Relaxed structures from a DFT study of an adlayer of CH3O on Si-terminated NbSi2(10-12)

They can include metastable forms and reference structures, such as a clean host or a free molecule. Learned potentials proposed many of the starting structures, and made any amorphous part.

A slab (C12H36Nb27O12Si60), relaxed in rev-vdW-DF2 with the first 45 atoms held:
147
Lattice="14.3393 0 0 -4.658 10.7008 0 0 0 25" pbc="T T F"
Si 10.837 1.617 6
Si 6.56 2.243 6.037
Si -0.275 5.184 6
Si 9.787 5.81 6.037
Si 2.952 8.751 6
Si -1.325 9.377 6.037
Si 13.782 0.504 6.487
Si 2.67 4.071 6.487
Si 5.897 7.638 6.487
Nb 8.364 0.541 6.881
Si 4.105 1.081 6.863
Nb 11.592 4.108 6.881
Si 7.332 4.648 6.863
Nb 0.479 7.674 6.881
Si 10.559 8.215 6.863
Nb 0.284 2.986 7.313
Nb 3.511 6.553 7.313
Nb 6.738 10.12 7.313
Nb 1.702 0.082 7.744
Nb 4.929 3.648 7.744
Nb 8.156 7.215 7.744
Si 9.119 3.031 7.763
Si -1.993 6.598 7.763
Si 1.234 10.165 7.763
Si 12.238 1.901 8.138
Si 1.126 5.468 8.138
Si 4.353 9.035 8.138
Si 6.803 2.023 8.588
Si 2.526 2.649 8.626
Si 10.03 5.59 8.588
Si 5.753 6.216 8.626
Si -1.082 9.157 8.588
Si 8.981 9.783 8.626
Si 9.748 0.911 9.076
Si -1.364 4.478 9.076
Si 1.863 8.045 9.076
Nb 4.331 0.947 9.47
Si 0.071 1.487 9.451
Nb 7.558 4.514 9.47
Si 3.298 5.054 9.451
Nb 10.785 8.081 9.47
Si 6.525 8.621 9.451
Nb 10.589 3.393 9.901
Nb -0.523 6.96 9.901
Nb 2.704 10.526 9.901
Nb 12.019 0.501 10.309
Si 5.097 3.434 10.323
Nb 0.907 4.068 10.309
Si 8.324 7.001 10.323
Nb 4.134 7.635 10.309
Si -2.788 10.568 10.323
Si 8.224 2.286 10.695
Si 11.451 5.853 10.696
Si 0.339 9.42 10.695
Si 2.727 2.448 11.239
Si 12.815 3.058 11.246
Si 5.954 6.015 11.239
Si 1.703 6.626 11.246
Si 9.181 9.582 11.239
Si 4.93 10.192 11.246
Si 5.728 1.355 11.723
Si 8.955 4.921 11.723
Si -2.157 8.488 11.723
Nb 0.302 1.407 11.99
Nb 3.529 4.974 11.99
Nb 6.757 8.54 11.99
Si 10.418 1.874 12.094
Si -0.694 5.442 12.094
Si 2.533 9.008 12.094
Nb 3.367 0.223 12.413
Nb 6.593 3.79 12.412
Nb 9.821 7.357 12.413
Si 12.081 0.339 12.948
Nb 7.963 0.826 12.873
Si 0.969 3.906 12.948
Nb 11.19 4.394 12.873
Si 4.197 7.473 12.948
Nb 0.078 7.961 12.873
Si 4.232 2.814 13.14
Si 7.459 6.38 13.14
Si -3.653 9.948 13.139
Si 8.87 3.143 13.441
Si -2.242 6.711 13.441
Si 0.985 10.277 13.441
Si 13.421 1.946 14.125
Si 2.308 5.515 14.124
Si 5.536 9.082 14.124
O 3.664 1.629 14.287
O 6.891 5.196 14.287
O 10.118 8.763 14.287
O 12.472 3.361 14.531
O 1.359 6.929 14.531
O 4.587 10.496 14.531
O 6.55 0.353 14.686
O 9.776 3.92 14.686
O -1.336 7.489 14.686
H 10.44 1.386 15.173
H 1.87 2.223 15.176
H -0.675 4.953 15.173
H 5.096 5.788 15.174
H 2.556 8.518 15.173
H 8.323 9.352 15.177
C 2.855 1.821 15.452
C 6.081 5.387 15.451
C 9.31 8.954 15.452
C 9.694 0.685 15.576
C -1.42 4.25 15.576
C 1.808 7.818 15.576
O -0.461 1.456 15.673
O 2.765 5.023 15.672
O 5.994 8.59 15.672
H 5.962 2.007 15.802
H 9.192 5.57 15.81
H -1.926 9.142 15.802
H 2.71 0.838 15.927
C 6.114 0.921 15.918
H 8.823 1.246 15.941
H 5.937 4.404 15.927
C 9.341 4.483 15.92
H 12.049 4.809 15.943
H 9.17 7.971 15.93
C -1.771 8.056 15.918
H 0.938 8.381 15.94
H 3.365 2.509 16.143
H 6.59 6.076 16.142
H 9.819 9.646 16.141
H 5.169 0.455 16.236
H 8.393 4.019 16.235
H -2.716 7.589 16.237
H 10.145 0.118 16.401
H -0.967 3.683 16.401
H 2.257 7.251 16.402
H 12.546 0.22 16.695
H 6.881 0.735 16.686
H 1.437 3.788 16.7
H 10.106 4.29 16.688
H 4.658 7.357 16.694
H -1.003 7.872 16.686
C 12.981 1.232 16.753
H 12.149 1.957 16.767
C 1.868 4.801 16.753
H 1.034 5.523 16.764
C 5.096 8.368 16.753
H 4.266 9.094 16.768
H 13.544 1.323 17.697
H 2.431 4.899 17.697
H 5.66 8.457 17.697

A slab (C12H36Nb27O12Si60), relaxed in rev-vdW-DF2 with the first 45 atoms held:
147
Lattice="14.3393 0 0 -4.658 10.7008 0 0 0 25" pbc="T T F"
Si 10.837 1.617 6
Si 6.56 2.243 6.037
Si -0.275 5.184 6
Si 9.787 5.81 6.037
Si 2.952 8.751 6
Si -1.325 9.377 6.037
Si 13.782 0.504 6.487
Si 2.67 4.071 6.487
Si 5.897 7.638 6.487
Nb 8.364 0.541 6.881
Si 4.105 1.081 6.863
Nb 11.592 4.108 6.881
Si 7.332 4.648 6.863
Nb 0.479 7.674 6.881
Si 10.559 8.215 6.863
Nb 0.284 2.986 7.313
Nb 3.511 6.553 7.313
Nb 6.738 10.12 7.313
Nb 1.702 0.082 7.744
Nb 4.929 3.648 7.744
Nb 8.156 7.215 7.744
Si 9.119 3.031 7.763
Si -1.993 6.598 7.763
Si 1.234 10.165 7.763
Si 12.238 1.901 8.138
Si 1.126 5.468 8.138
Si 4.353 9.035 8.138
Si 6.803 2.023 8.588
Si 2.526 2.649 8.626
Si 10.03 5.59 8.588
Si 5.753 6.216 8.626
Si -1.082 9.157 8.588
Si 8.981 9.783 8.626
Si 9.748 0.911 9.076
Si -1.364 4.478 9.076
Si 1.863 8.045 9.076
Nb 4.331 0.947 9.47
Si 0.071 1.487 9.451
Nb 7.558 4.514 9.47
Si 3.298 5.054 9.451
Nb 10.785 8.081 9.47
Si 6.525 8.621 9.451
Nb 10.589 3.393 9.901
Nb -0.523 6.96 9.901
Nb 2.704 10.526 9.901
Nb 12.019 0.501 10.309
Si 5.098 3.434 10.323
Nb 0.907 4.068 10.309
Si 8.325 7.001 10.323
Nb 4.134 7.635 10.309
Si -2.788 10.568 10.323
Si 8.224 2.286 10.696
Si 11.451 5.853 10.695
Si 0.339 9.42 10.696
Si 2.727 2.448 11.239
Si 12.815 3.059 11.246
Si 5.954 6.015 11.239
Si 1.703 6.625 11.246
Si 9.181 9.582 11.239
Si 4.93 10.192 11.246
Si 5.727 1.355 11.723
Si 8.955 4.921 11.723
Si -2.158 8.488 11.723
Nb 0.302 1.407 11.99
Nb 3.529 4.973 11.99
Nb 6.757 8.54 11.99
Si 10.418 1.875 12.094
Si -0.694 5.442 12.094
Si 2.533 9.009 12.094
Nb 3.366 0.223 12.413
Nb 6.594 3.79 12.413
Nb 9.821 7.357 12.413
Si 12.081 0.339 12.948
Nb 7.963 0.827 12.873
Si 0.969 3.906 12.948
Nb 11.19 4.394 12.873
Si 4.196 7.472 12.949
Nb 0.078 7.961 12.873
Si 4.232 2.814 13.14
Si 7.459 6.381 13.139
Si -3.653 9.948 13.139
Si 8.87 3.143 13.441
Si -2.242 6.71 13.442
Si 0.985 10.277 13.442
Si 13.42 1.948 14.123
Si 2.308 5.515 14.123
Si 5.535 9.082 14.123
O 3.664 1.629 14.287
O 6.891 5.197 14.288
O 10.117 8.763 14.287
O 12.472 3.363 14.531
O 1.361 6.93 14.53
O 4.588 10.498 14.53
O 6.551 0.352 14.688
O 9.777 3.922 14.685
O -1.334 7.488 14.686
H 10.44 1.39 15.168
H 1.87 2.22 15.179
H -0.67 4.954 15.17
H 5.098 5.793 15.178
H 2.555 8.521 15.171
H 8.325 9.365 15.175
C 2.856 1.82 15.453
C 6.083 5.389 15.453
C 9.306 8.954 15.451
C 9.697 0.686 15.574
C -1.416 4.253 15.575
C 1.811 7.819 15.575
O -0.462 1.456 15.671
O 2.766 5.023 15.671
O 5.993 8.59 15.671
H 5.944 2.004 15.798
H 9.194 5.574 15.806
H -1.929 9.143 15.797
H 2.715 0.836 15.929
C 6.112 0.921 15.918
H 8.828 1.245 15.944
H 5.937 4.405 15.928
C 9.343 4.487 15.918
H 12.054 4.815 15.941
H 9.154 7.97 15.921
C -1.771 8.058 15.916
H 0.941 8.38 15.943
H 3.366 2.509 16.143
H 6.595 6.076 16.144
H 9.821 9.635 16.147
H 5.175 0.443 16.244
H 8.396 4.024 16.236
H -2.714 7.589 16.238
H 10.154 0.119 16.396
H -0.964 3.686 16.4
H 2.264 7.252 16.399
H 12.56 0.223 16.715
H 6.885 0.749 16.684
H 1.443 3.79 16.709
H 10.11 4.297 16.687
H 4.67 7.358 16.709
H -1.002 7.878 16.684
C 12.984 1.24 16.755
H 12.143 1.955 16.758
C 1.871 4.805 16.755
H 1.034 5.524 16.762
C 5.099 8.373 16.755
H 4.261 9.092 16.762
H 13.546 1.354 17.697
H 2.434 4.912 17.697
H 5.662 8.479 17.696

A slab (C12H36Nb27O12Si60), relaxed in rev-vdW-DF2 with the first 45 atoms held:
147
Lattice="14.3393 0 0 -4.658 10.7008 0 0 0 25" pbc="T T F"
Si 10.837 1.617 6
Si 6.56 2.243 6.037
Si -0.275 5.184 6
Si 9.787 5.81 6.037
Si 2.952 8.751 6
Si -1.325 9.377 6.037
Si 13.782 0.504 6.487
Si 2.67 4.071 6.487
Si 5.897 7.638 6.487
Nb 8.364 0.541 6.881
Si 4.105 1.081 6.863
Nb 11.592 4.108 6.881
Si 7.332 4.648 6.863
Nb 0.479 7.674 6.881
Si 10.559 8.215 6.863
Nb 0.284 2.986 7.313
Nb 3.511 6.553 7.313
Nb 6.738 10.12 7.313
Nb 1.702 0.082 7.744
Nb 4.929 3.648 7.744
Nb 8.156 7.215 7.744
Si 9.119 3.031 7.763
Si -1.993 6.598 7.763
Si 1.234 10.165 7.763
Si 12.238 1.901 8.138
Si 1.126 5.468 8.138
Si 4.353 9.035 8.138
Si 6.803 2.023 8.588
Si 2.526 2.649 8.626
Si 10.03 5.59 8.588
Si 5.753 6.216 8.626
Si -1.082 9.157 8.588
Si 8.981 9.783 8.626
Si 9.748 0.911 9.076
Si -1.364 4.478 9.076
Si 1.863 8.045 9.076
Nb 4.331 0.947 9.47
Si 0.071 1.487 9.451
Nb 7.558 4.514 9.47
Si 3.298 5.054 9.451
Nb 10.785 8.081 9.47
Si 6.525 8.621 9.451
Nb 10.589 3.393 9.901
Nb -0.523 6.96 9.901
Nb 2.704 10.526 9.901
Nb 12.019 0.501 10.309
Si 5.097 3.434 10.323
Nb 0.907 4.068 10.309
Si 8.324 7.001 10.323
Nb 4.134 7.635 10.309
Si -2.788 10.568 10.323
Si 8.224 2.286 10.696
Si 11.451 5.853 10.696
Si 0.339 9.42 10.695
Si 2.727 2.448 11.239
Si 12.815 3.058 11.246
Si 5.954 6.015 11.239
Si 1.703 6.625 11.246
Si 9.181 9.582 11.239
Si 4.93 10.192 11.246
Si 5.727 1.355 11.723
Si 8.955 4.921 11.723
Si -2.158 8.488 11.723
Nb 0.302 1.407 11.99
Nb 3.529 4.974 11.99
Nb 6.756 8.54 11.99
Si 10.418 1.874 12.094
Si -0.694 5.442 12.094
Si 2.533 9.008 12.094
Nb 3.366 0.223 12.413
Nb 6.594 3.79 12.413
Nb 9.82 7.357 12.413
Si 12.081 0.339 12.948
Nb 7.963 0.826 12.873
Si 0.969 3.906 12.948
Nb 11.19 4.393 12.873
Si 4.196 7.472 12.948
Nb 0.077 7.961 12.872
Si 4.232 2.814 13.14
Si 7.459 6.38 13.139
Si -3.654 9.947 13.14
Si 8.87 3.143 13.442
Si -2.243 6.71 13.442
Si 0.984 10.277 13.441
Si 13.42 1.947 14.123
Si 2.308 5.517 14.123
Si 5.534 9.081 14.124
O 3.662 1.63 14.288
O 6.892 5.195 14.287
O 10.117 8.763 14.287
O 12.473 3.362 14.531
O 1.358 6.931 14.53
O 4.587 10.496 14.531
O 6.549 0.353 14.686
O 9.778 3.92 14.686
O -1.336 7.488 14.686
H 10.437 1.386 15.173
H 1.872 2.239 15.176
H -0.675 4.957 15.168
H 5.096 5.783 15.176
H 2.557 8.518 15.172
H 8.323 9.359 15.176
C 2.852 1.825 15.452
C 6.082 5.383 15.452
C 9.306 8.953 15.452
C 9.693 0.682 15.577
C -1.414 4.251 15.575
C 1.806 7.822 15.574
O -0.463 1.453 15.671
O 2.766 5.025 15.671
O 5.99 8.587 15.672
H 5.962 2.004 15.807
H 9.189 5.572 15.804
H -1.928 9.14 15.804
H 2.696 0.841 15.922
C 6.112 0.918 15.919
H 8.823 1.241 15.946
H 5.94 4.399 15.926
C 9.342 4.486 15.918
H 12.055 4.807 15.949
H 9.158 7.969 15.923
C -1.773 8.055 15.918
H 0.936 8.388 15.933
H 3.369 2.504 16.147
H 6.591 6.071 16.144
H 9.818 9.637 16.146
H 5.164 0.453 16.234
H 8.397 4.019 16.238
H -2.717 7.587 16.237
H 10.148 0.114 16.4
H -0.953 3.684 16.395
H 2.25 7.256 16.404
H 12.552 0.223 16.71
H 6.877 0.726 16.688
H 1.47 3.791 16.739
H 10.11 4.3 16.686
H 1.02 5.515 16.744
H 4.646 7.353 16.681
H -1.005 7.869 16.686
C 12.981 1.238 16.754
H 12.144 1.957 16.759
C 1.874 4.817 16.759
C 5.092 8.359 16.75
H 4.268 9.092 16.775
H 13.543 1.346 17.697
H 2.431 4.961 17.699
H 5.658 8.433 17.694

A slab (C12H36Nb27O12Si60), relaxed in rev-vdW-DF2 with the first 45 atoms held:
147
Lattice="14.3393 0 0 -4.658 10.7008 0 0 0 25" pbc="T T F"
Si 10.837 1.617 6
Si 6.56 2.243 6.037
Si -0.275 5.184 6
Si 9.787 5.81 6.037
Si 2.952 8.751 6
Si -1.325 9.377 6.037
Si 13.782 0.504 6.487
Si 2.67 4.071 6.487
Si 5.897 7.638 6.487
Nb 8.364 0.541 6.881
Si 4.105 1.081 6.863
Nb 11.592 4.108 6.881
Si 7.332 4.648 6.863
Nb 0.479 7.674 6.881
Si 10.559 8.215 6.863
Nb 0.284 2.986 7.313
Nb 3.511 6.553 7.313
Nb 6.738 10.12 7.313
Nb 1.702 0.082 7.744
Nb 4.929 3.648 7.744
Nb 8.156 7.215 7.744
Si 9.119 3.031 7.763
Si -1.993 6.598 7.763
Si 1.234 10.165 7.763
Si 12.238 1.901 8.138
Si 1.126 5.468 8.138
Si 4.353 9.035 8.138
Si 6.803 2.023 8.588
Si 2.526 2.649 8.626
Si 10.03 5.59 8.588
Si 5.753 6.216 8.626
Si -1.082 9.157 8.588
Si 8.981 9.783 8.626
Si 9.748 0.911 9.076
Si -1.364 4.478 9.076
Si 1.863 8.045 9.076
Nb 4.331 0.947 9.47
Si 0.071 1.487 9.451
Nb 7.558 4.514 9.47
Si 3.298 5.054 9.451
Nb 10.785 8.081 9.47
Si 6.525 8.621 9.451
Nb 10.589 3.393 9.901
Nb -0.523 6.96 9.901
Nb 2.704 10.526 9.901
Nb 12.009 0.493 10.293
Si 5.089 3.414 10.313
Nb 0.907 4.069 10.318
Si 8.323 7.003 10.324
Nb 4.129 7.623 10.31
Si -2.794 10.577 10.328
Si 8.224 2.287 10.694
Si 11.453 5.854 10.701
Si 0.328 9.428 10.713
Si 2.719 2.438 11.226
Si 12.821 3.048 11.25
Si 5.949 6.005 11.233
Si 9.189 9.58 11.247
Si 4.926 10.184 11.245
Si 1.695 6.616 11.258
Si 5.733 1.337 11.691
Si 8.95 4.918 11.731
Si -2.211 8.52 11.761
Nb 0.292 1.367 11.994
Nb 3.542 4.96 11.992
Nb 6.743 8.529 11.984
Si 10.419 1.869 12.098
Si -0.684 5.437 12.1
Si 2.507 9.026 12.115
Nb 6.578 3.781 12.394
Nb 9.797 7.35 12.429
Nb 3.376 0.241 12.451
Si 12.066 0.315 12.931
Nb 7.959 0.823 12.87
Si 0.997 3.867 12.948
Nb 11.195 4.385 12.875
Si 4.16 7.461 12.946
Nb 0.073 7.975 12.87
Si 4.19 2.722 13.138
Si 7.433 6.367 13.14
Si 8.863 3.136 13.444
Si -2.248 6.704 13.436
Si -3.637 10.018 13.356
Si 0.968 10.322 13.508
Si 13.416 1.902 14.128
Si 2.233 5.576 14.088
Si 5.521 9.041 14.122
O 6.871 5.174 14.283
O 9.93 8.739 14.254
O 12.521 3.353 14.532
O 1.311 6.985 14.505
O -2.291 10.322 14.461
O 4.607 10.474 14.512
O 6.617 0.399 14.723
O 9.794 3.905 14.683
O -1.39 7.529 14.666
H -0.645 4.976 15.136
H 10.265 1.458 15.227
H 5.065 5.701 15.189
H 1.926 1.488 15.279
H 8.229 9.359 15.288
H 5.325 1.888 15.426
H 2.523 8.398 15.443
C 6.068 5.338 15.456
C 9.175 8.83 15.466
C 2.359 0.521 15.569
C 9.685 0.606 15.611
H 3.507 3.321 15.564
C -1.321 4.223 15.572
O -0.532 1.365 15.675
O 2.664 5.227 15.678
C 1.626 7.796 15.658
O 5.946 8.519 15.668
C 6.139 1.233 15.78
H 9.199 5.585 15.754
H 8.944 7.808 15.801
H 0.779 8.47 15.834
H 3.401 0.665 15.891
H 5.976 4.351 15.937
C 9.374 4.507 15.903
H 12.16 4.721 16.041
C -1.689 7.701 16.046
H 8.791 0.964 16.138
H 6.969 1.864 16.131
H 6.556 6.049 16.139
C 2.883 3.949 16.231
H -2.747 7.458 16.235
H 9.764 9.355 16.234
H 10.313 0.033 16.305
H -0.766 3.65 16.328
H 8.444 4.036 16.259
H -1.509 8.749 16.325
H 1.766 0.101 16.399
H 1.926 3.422 16.395
H 1.796 7.153 16.532
H 5.776 0.602 16.611
H 4.472 7.342 16.568
H 12.078 1.952 16.721
H 10.161 4.362 16.66
H -1.05 7.041 16.657
C 5.028 8.28 16.73
C 12.933 1.258 16.787
H 4.293 9.096 16.841
H 12.537 0.231 16.863
H 3.399 4.07 17.198
H 13.501 1.483 17.706
H 5.603 8.199 17.666

A slab (C13H39Nb27O13Si60), relaxed in rev-vdW-DF2 with the first 45 atoms held:
152
Lattice="14.3393 0 0 -4.658 10.7008 0 0 0 25" pbc="T T F"
Si 10.837 1.617 6
Si 6.56 2.243 6.037
Si -0.275 5.184 6
Si 9.787 5.81 6.037
Si 2.952 8.751 6
Si -1.325 9.377 6.037
Si 13.782 0.504 6.487
Si 2.67 4.071 6.487
Si 5.897 7.638 6.487
Nb 8.364 0.541 6.881
Si 4.105 1.081 6.863
Nb 11.592 4.108 6.881
Si 7.332 4.648 6.863
Nb 0.479 7.674 6.881
Si 10.559 8.215 6.863
Nb 0.284 2.986 7.313
Nb 3.511 6.553 7.313
Nb 6.738 10.12 7.313
Nb 1.702 0.082 7.744
Nb 4.929 3.648 7.744
Nb 8.156 7.215 7.744
Si 9.119 3.031 7.763
Si -1.993 6.598 7.763
Si 1.234 10.165 7.763
Si 12.238 1.901 8.138
Si 1.126 5.468 8.138
Si 4.353 9.035 8.138
Si 6.803 2.023 8.588
Si 2.526 2.649 8.626
Si 10.03 5.59 8.588
Si 5.753 6.216 8.626
Si -1.082 9.157 8.588
Si 8.981 9.783 8.626
Si 9.748 0.911 9.076
Si -1.364 4.478 9.076
Si 1.863 8.045 9.076
Nb 4.331 0.947 9.47
Si 0.071 1.487 9.451
Nb 7.558 4.514 9.47
Si 3.298 5.054 9.451
Nb 10.785 8.081 9.47
Si 6.525 8.621 9.451
Nb 10.589 3.393 9.901
Nb -0.523 6.96 9.901
Nb 2.704 10.526 9.901
Nb 12.006 0.489 10.29
Si 5.093 3.436 10.328
Nb 0.912 4.064 10.312
Si 8.325 7.007 10.317
Nb 4.131 7.638 10.317
Si -2.794 10.571 10.318
Si 8.217 2.285 10.695
Si 11.455 5.851 10.698
Si 0.342 9.42 10.706
Si 12.819 3.046 11.239
Si 5.958 6.017 11.226
Si 1.7 6.623 11.249
Si 9.192 9.578 11.242
Si 4.92 10.192 11.247
Si 2.719 2.458 11.332
Si 8.966 4.923 11.719
Si -2.197 8.502 11.749
Si 5.702 1.354 11.76
Nb 0.289 1.36 11.97
Nb 3.551 4.99 11.963
Nb 6.749 8.541 11.978
Si 10.422 1.866 12.091
Si -0.69 5.431 12.096
Si 2.521 9.027 12.115
Nb 3.353 0.193 12.396
Nb 6.594 3.801 12.399
Nb 9.811 7.351 12.411
Si 12.074 0.315 12.926
Nb 7.955 0.833 12.874
Si 0.968 3.857 12.947
Nb 11.203 4.379 12.876
Nb 0.081 7.955 12.87
Si 4.188 7.486 12.968
Si 7.463 6.375 13.11
Si 4.247 2.85 13.248
Si 8.874 3.148 13.431
Si -2.24 6.707 13.449
Si -3.646 10.048 13.357
Si 0.957 10.29 13.497
Si 13.465 1.859 14.12
Si 2.305 5.486 14.088
Si 5.521 9.129 14.107
O 9.932 8.757 14.222
O 6.934 5.234 14.302
O -2.322 10.46 14.409
O 12.491 3.262 14.52
O 1.282 6.856 14.515
O 4.565 10.542 14.536
O 6.489 0.496 14.698
O 9.802 3.907 14.677
O -1.434 7.614 14.684
O 3.864 2.36 14.821
H 10.567 1.341 15.106
H -0.65 4.838 15.157
H 5.189 5.723 15.332
H 2.633 8.234 15.292
H 8.277 8.508 15.445
C 9.742 0.751 15.533
C 6.262 5.566 15.521
C 9.364 8.655 15.53
C -1.394 4.137 15.567
O 2.788 5.061 15.642
C 1.724 7.693 15.6
O -0.447 1.337 15.666
H 5.736 2.669 15.687
O 6.02 8.695 15.663
C 2.504 0.028 15.792
H 8.931 1.426 15.83
H 9.209 5.535 15.827
H 0.926 8.41 15.813
C 4.664 2.688 15.944
C 9.385 4.452 15.923
H 12.079 4.691 15.946
H 6.709 6.477 15.94
H 2.125 1.031 16.035
H 9.817 7.79 16.044
H -1.079 10.68 16.024
C 6.657 0.197 16.079
C -1.417 7.379 16.087
H 9.57 9.57 16.099
H 1.557 3.468 16.196
H 6.387 4.733 16.224
H 2.78 10.14 16.229
H 4.405 3.686 16.321
H 8.455 3.963 16.255
H 10.107 0.196 16.408
H -0.928 3.567 16.384
H -0.653 6.634 16.36
H -2.404 7.018 16.42
H -2.689 9.976 16.39
H 1.943 7.093 16.496
H 4.535 7.494 16.518
H 1.051 10.534 16.505
H 12.437 0.129 16.551
H 6.944 1.118 16.608
C 1.938 4.428 16.587
H -1.192 8.323 16.602
C 12.974 1.076 16.723
H 4.476 1.944 16.737
H 10.169 4.268 16.674
H 12.222 1.877 16.834
C 5.167 8.366 16.75
H 1.076 5.066 16.857
H 4.505 9.205 17.032
H 2.521 4.234 17.502
H 5.799 8.124 17.621
H 13.546 1.001 17.663

A slab (C13H39Nb27O13Si60), relaxed in rev-vdW-DF2 with the first 45 atoms held:
152
Lattice="14.3393 0 0 -4.658 10.7008 0 0 0 25" pbc="T T F"
Si 10.837 1.617 6
Si 6.56 2.243 6.037
Si -0.275 5.184 6
Si 9.787 5.81 6.037
Si 2.952 8.751 6
Si -1.325 9.377 6.037
Si 13.782 0.504 6.487
Si 2.67 4.071 6.487
Si 5.897 7.638 6.487
Nb 8.364 0.541 6.881
Si 4.105 1.081 6.863
Nb 11.592 4.108 6.881
Si 7.332 4.648 6.863
Nb 0.479 7.674 6.881
Si 10.559 8.215 6.863
Nb 0.284 2.986 7.313
Nb 3.511 6.553 7.313
Nb 6.738 10.12 7.313
Nb 1.702 0.082 7.744
Nb 4.929 3.648 7.744
Nb 8.156 7.215 7.744
Si 9.119 3.031 7.763
Si -1.993 6.598 7.763
Si 1.234 10.165 7.763
Si 12.238 1.901 8.138
Si 1.126 5.468 8.138
Si 4.353 9.035 8.138
Si 6.803 2.023 8.588
Si 2.526 2.649 8.626
Si 10.03 5.59 8.588
Si 5.753 6.216 8.626
Si -1.082 9.157 8.588
Si 8.981 9.783 8.626
Si 9.748 0.911 9.076
Si -1.364 4.478 9.076
Si 1.863 8.045 9.076
Nb 4.331 0.947 9.47
Si 0.071 1.487 9.451
Nb 7.558 4.514 9.47
Si 3.298 5.054 9.451
Nb 10.785 8.081 9.47
Si 6.525 8.621 9.451
Nb 10.589 3.393 9.901
Nb -0.523 6.96 9.901
Nb 2.704 10.526 9.901
Nb 12.016 0.504 10.317
Si 5.091 3.437 10.318
Nb 0.894 4.056 10.29
Si 8.32 7.003 10.327
Nb 4.139 7.631 10.312
Si -2.787 10.574 10.317
Si 8.227 2.286 10.706
Si 11.444 5.852 10.695
Si 0.343 9.418 10.698
Si 2.738 2.445 11.244
Si 12.805 3.058 11.248
Si 1.707 6.613 11.239
Si 9.185 9.585 11.227
Si 4.928 10.19 11.249
Si 5.946 6.025 11.332
Si 5.689 1.369 11.749
Si -2.146 8.49 11.719
Si 8.93 4.921 11.76
Nb 0.295 1.407 11.979
Nb 3.516 4.927 11.971
Nb 6.779 8.557 11.963
Si 10.406 1.893 12.115
Si -0.69 5.432 12.091
Si 2.538 8.997 12.095
Nb 3.357 0.217 12.411
Nb 6.581 3.76 12.396
Nb 9.822 7.369 12.399
Nb 7.966 0.821 12.87
Si 0.963 3.882 12.926
Nb 11.182 4.4 12.874
Si 4.195 7.424 12.947
Nb 0.091 7.946 12.875
Si 12.072 0.351 12.968
Si -3.647 9.942 13.111
Si 7.475 6.417 13.248
Si 4.242 2.915 13.358
Si -2.239 6.714 13.431
Si 0.987 10.274 13.448
Si 8.842 3.156 13.497
Si 13.402 1.993 14.107
Si 2.353 5.429 14.121
Si 5.532 9.053 14.088
O 3.492 1.618 14.226
O 10.167 8.803 14.305
O 5.566 3.332 14.409
O 12.448 3.407 14.536
O 1.38 6.832 14.521
O 4.507 10.421 14.514
O 6.451 0.479 14.681
O 9.715 4.064 14.697
O -1.311 7.471 14.676
O 7.098 5.931 14.823
H -0.546 4.907 15.105
H 2.581 8.407 15.157
H 10.512 1.097 15.3
H 8.426 9.293 15.343
H 1.803 1.444 15.419
C 2.894 1.53 15.523
C -1.369 4.316 15.534
C 9.5 9.138 15.527
C 9.601 0.556 15.604
C 1.834 7.709 15.567
O 6.016 8.63 15.643
O -0.442 1.558 15.665
O 2.781 4.907 15.667
H 8.973 6.245 15.682
H 8.802 1.273 15.812
C 5.732 3.608 15.792
H 12.159 4.99 15.834
C 7.901 6.264 15.943
C -1.722 7.995 15.932
H 0.968 8.267 15.942
H -1.898 9.081 15.855
H 9.949 10.05 15.94
H 3.289 0.632 16.028
H 6.807 3.562 16.026
H 5.35 4.611 16.029
C 6.452 0.256 16.087
H 3.142 2.423 16.111
C 9.883 3.764 16.079
H 10.663 3.006 16.228
H 4.79 7.032 16.194
H 9.63 8.306 16.232
H 7.641 7.263 16.316
H -2.651 7.502 16.26
H 5.198 2.857 16.393
H -1.003 3.759 16.406
H 2.296 7.14 16.387
H 2.545 10.205 16.373
H 0.799 10.614 16.413
H 12.413 0.354 16.519
H 8.934 3.401 16.505
H 5.156 10.656 16.5
H 6.686 1.202 16.596
H 1.338 3.696 16.568
H 10.17 4.685 16.608
C 5.168 7.992 16.587
C 1.865 4.652 16.727
H 7.716 5.522 16.738
H -0.936 7.799 16.678
C 13.042 1.229 16.751
H 1.104 5.445 16.826
H 4.305 8.627 16.859
H 12.378 2.067 17.028
H 5.753 7.798 17.501
H 13.673 0.992 17.623
H 2.437 4.596 17.668
